Relaxed crystal structures

Sr2ScOsO6 (P21/c), relaxed in r2SCAN:
{"group": "P2_1/c", "cell": {"a": 5.666, "b": 5.643, "c": 9.785, "beta": 125.31}, "sites": [["Sr", "4e", 0.2533, 0.0143, 0.7504], ["Sc", "2a", 0, 0, 0], ["Os", "2d", 0.5, 0, 0.5], ["O", "4e", 0.206, 0.0051, 0.2576], ["O", "4e", 0.2652, 0.7233, 0.0268], ["O", "4e", 0.3045, 0.2372, 0.0269]]}

Sr2ScRuO6 (P21/c), relaxed in r2SCAN:
{"group": "P2_1/c", "cell": {"a": 5.653, "b": 5.63, "c": 9.755, "beta": 125.31}, "sites": [["Sr", "4e", 0.2535, 0.0154, 0.7504], ["Sc", "2a", 0, 0, 0], ["Ru", "2d", 0.5, 0, 0.5], ["O", "4e", 0.206, 0.0054, 0.2582], ["O", "4e", 0.2652, 0.7216, 0.0272], ["O", "4e", 0.3066, 0.2366, 0.0272]]}

Ba2ScRuO6 (Fm-3m), relaxed in r2SCAN:
{"group": "Fm-3m", "cell": {"a": 8.142}, "sites": [["Ba", "8c", 0.25, 0.25, 0.25], ["Sc", "4b", 0.5, 0.5, 0.5], ["Ru", "4a", 0, 0, 0], ["O", "24e", 0.2413, 0, 0]]}

Ba2ScRuO6 (I4/mmm), relaxed in r2SCAN:
{"group": "I4/mmm", "cell": {"a": 5.76, "c": 16.273}, "sites": [["Ba", "4c", 0, 0.5, 0], ["Ba", "4d", 0, 0.5, 0.25], ["Ru", "4e", 0, 0, 0.1251], ["Sc", "4e", 0, 0, 0.3766], ["O", "2a", 0, 0, 0], ["O", "2b", 0, 0, 0.5], ["O", "4e", 0, 0, 0.2434], ["O", "16m", 0.2405, 0.2405, 0.1253]]}

Sr2ScOsO6 (Cmc21), relaxed in r2SCAN:
{"group": "Cmc2_1", "cell": {"a": 8.103, "b": 11.228, "c": 5.622}, "sites": [["Sr", "8b", 0.2439, 0.3751, 0.25], ["Os", "4a", 0, 0.1226, 0.2497], ["Sc", "4a", 0, 0.6233, 0.2466], ["O", "4a", 0, 0.0188, 0.9624], ["O", "4a", 0, 0.521, 0.9556], ["O", "4a", 0, 0.2597, 0.0449], ["O", "4a", 0, 0.222, 0.527], ["O", "8b", 0.2414, 0.1251, 0.2489]]}

Sr2ScOsO6 (I4/m), relaxed in r2SCAN:
{"group": "I4/m", "cell": {"a": 5.642, "c": 16.061}, "sites": [["Sr", "4c", 0, 0.5, 0], ["Sr", "4d", 0, 0.5, 0.25], ["Os", "4e", 0, 0, 0.1244], ["Sc", "4e", 0, 0, 0.376], ["O", "2a", 0, 0, 0], ["O", "2b", 0, 0, 0.5], ["O", "4e", 0, 0, 0.2441], ["O", "16i", 0.2792, 0.2045, 0.1255]]}
